Relaxed structures from a DFT study of P at the coincidence interface of Ru(0001) with N-terminated TiN(111)

They can include metastable forms and reference structures, such as a clean host or a free molecule. Learned potentials proposed many of the starting structures, and made any amorphous part.

A slab (N52PRu96Ti39), relaxed in r2SCAN with the first 42 atoms held:
188
Lattice="10.8172 0 0 -5.4086 9.368 0 0 0 32.32" pbc="T T F"
Ti 9.144 0.447 12.426
Ti 2.055 4.119 12.426
Ti -0.004 6.265 12.419
Ti 2.906 6.959 12.419
Ti -2.037 8.423 12.426
Ti 0.85 9.132 12.419
Ti 4.148 1.972 12.506
Ti 7.049 2.635 12.461
Ti -0.861 3.333 12.506
Ti 4.997 4.84 12.461
Ti -2.885 5.514 12.461
Ti 5.874 7.683 12.506
Ti 1.251 1.207 12.551
N 6.66 4.33 13.327
N 5.814 1.442 13.391
N 8.689 2.129 13.389
N 3.739 3.672 13.389
N -1.234 5.041 13.391
N 4.582 6.506 13.391
N -3.267 7.187 13.389
N 2.965 0.698 13.546
N 0.834 2.946 13.546
N 1.654 5.78 13.539
N -0.399 7.939 13.539
N 2.498 8.637 13.539
N 5.362 9.345 13.546
Ru 1.289 4.349 15.199
Ru -1.455 8.971 15.199
Ru 3.919 9.037 15.199
Ru 2.671 1.917 15.264
Ru 5.382 1.933 15.306
Ru 8.087 2.047 15.318
Ru -0.074 2.081 15.264
Ru 3.969 4.234 15.318
Ru 6.66 4.33 15.319
Ru -1.444 4.422 15.306
Ru 2.573 6.64 15.287
Ru 5.222 6.634 15.306
Ru -2.895 6.707 15.318
Ru -0.114 6.713 15.287
Ru -4.252 8.99 15.264
Ru 1.293 9.004 15.287
N 0.007 0.008 6.517
N 2.911 0.729 6.517
N 5.825 1.448 6.505
N 8.743 2.166 6.507
N 0.835 2.884 6.517
N 3.744 3.607 6.507
N 6.66 4.33 6.499
N -1.244 5.047 6.505
N 1.667 5.767 6.503
N 4.582 6.494 6.505
N -3.325 7.216 6.507
N -0.416 7.935 6.503
N 2.503 8.655 6.503
Ti 1.251 7.452 7.243
Ti 4.575 0.246 7.26
Ti 7.489 0.969 7.253
Ti -0.414 1.687 7.272
Ti 2.5 2.409 7.272
Ti 5.411 3.13 7.252
Ti 8.322 3.848 7.252
Ti 0.421 4.567 7.26
Ti 3.335 5.292 7.253
Ti 6.246 6.011 7.252
Ti -1.662 6.728 7.253
Ti 4.165 8.176 7.26
Ti -3.741 8.892 7.272
N 9.162 0.487 8.803
N 1.251 1.207 8.825
N 4.157 1.929 8.804
N 7.078 2.651 8.793
N -0.827 3.362 8.804
N 2.081 4.084 8.803
N 4.997 4.807 8.793
N -2.913 5.531 8.793
N 0.001 6.249 8.787
N 2.918 6.971 8.788
N 5.832 7.698 8.805
N -2.081 8.418 8.803
N 0.834 9.136 8.788
Ti 0.008 0.006 9.946
Ti 2.913 0.732 9.946
Ti 5.809 1.436 9.916
Ti 8.737 2.157 9.917
Ti 0.833 2.884 9.946
Ti 3.74 3.617 9.917
Ti 6.659 4.33 9.888
Ti -1.226 5.04 9.916
Ti 1.672 5.783 9.905
Ti 4.578 6.513 9.916
Ti -3.314 7.215 9.917
Ti -0.405 7.922 9.904
Ti 2.486 8.652 9.905
N 4.578 0.24 11.142
N 7.492 0.962 11.126
N 5.407 3.124 11.11
N 8.33 3.847 11.11
N 0.425 4.571 11.142
N 3.326 5.293 11.126
N 6.242 6.018 11.11
N -1.657 6.735 11.126
N 1.251 7.452 11.138
N 4.159 8.178 11.142
N -0.404 1.688 11.176
N 2.495 2.4 11.176
N -3.747 8.902 11.176
Ru -0.106 0.437 17.334
Ru 2.594 0.416 17.34
Ru 5.295 0.414 17.345
Ru 8.017 0.43 17.337
Ru 1.26 2.765 17.336
Ru -0.085 5.106 17.347
Ru 2.602 5.104 17.334
Ru -1.463 7.457 17.339
Ru 1.251 7.453 17.334
Ru 3.948 7.469 17.347
Ru -1.437 2.775 17.366
Ru 3.952 2.75 17.364
Ru 6.664 2.775 17.374
Ru -2.814 5.112 17.372
Ru 5.31 5.102 17.373
Ru -4.17 7.466 17.367
Ru -0.097 1.991 19.493
Ru 2.604 1.978 19.488
Ru 5.314 1.982 19.486
Ru 8.015 1.993 19.485
Ru -1.454 4.337 19.485
Ru 1.257 4.326 19.471
Ru 3.958 4.322 19.484
Ru 6.659 4.33 19.496
Ru -2.814 6.675 19.49
Ru -0.106 6.673 19.462
Ru 2.604 6.668 19.465
Ru 5.302 6.669 19.481
Ru -4.161 9.013 19.496
Ru -1.462 9.008 19.476
Ru 1.252 9.015 19.468
Ru 3.954 9.02 19.473
Ru -0.105 0.425 21.637
Ru 5.306 0.423 21.634
Ru 8.011 0.42 21.633
Ru -1.451 2.77 21.635
Ru 1.246 2.769 21.635
Ru 3.954 2.765 21.629
Ru 6.655 2.769 21.64
Ru -2.806 5.112 21.636
Ru -0.103 5.112 21.631
Ru 2.598 5.112 21.632
Ru 5.306 5.11 21.633
Ru 1.249 7.455 21.622
Ru 3.95 7.456 21.632
Ru 2.602 0.426 21.659
Ru -4.161 7.455 21.652
Ru -1.452 7.455 21.651
Ru 2.598 2.005 23.743
Ru -0.089 6.664 23.74
Ru 5.29 6.665 23.741
Ru -0.1 1.988 23.775
Ru 5.299 1.989 23.772
Ru 8.009 1.987 23.76
Ru -1.453 4.333 23.772
Ru 1.243 4.327 23.769
Ru 3.956 4.327 23.77
Ru 6.653 4.333 23.774
Ru -2.809 6.671 23.775
Ru 2.599 6.677 23.769
Ru -4.162 9.016 23.778
Ru -1.454 9.015 23.774
Ru 1.247 9.009 23.771
Ru 3.953 9.01 23.77
Ru -0.133 0.443 25.82
Ru 5.337 0.442 25.817
Ru 8.009 0.424 25.812
Ru -1.455 2.77 25.811
Ru 1.241 2.775 25.812
Ru 3.959 2.773 25.81
Ru 6.657 2.768 25.811
Ru -2.807 5.077 25.815
Ru -0.101 5.105 25.809
Ru 2.601 5.111 25.806
Ru 5.302 5.101 25.81
Ru 1.258 7.456 25.809
Ru 3.941 7.454 25.81
Ru 2.601 0.411 25.878
Ru -4.145 7.463 25.875
Ru -1.47 7.462 25.874
P -2.811 8.235 27.61
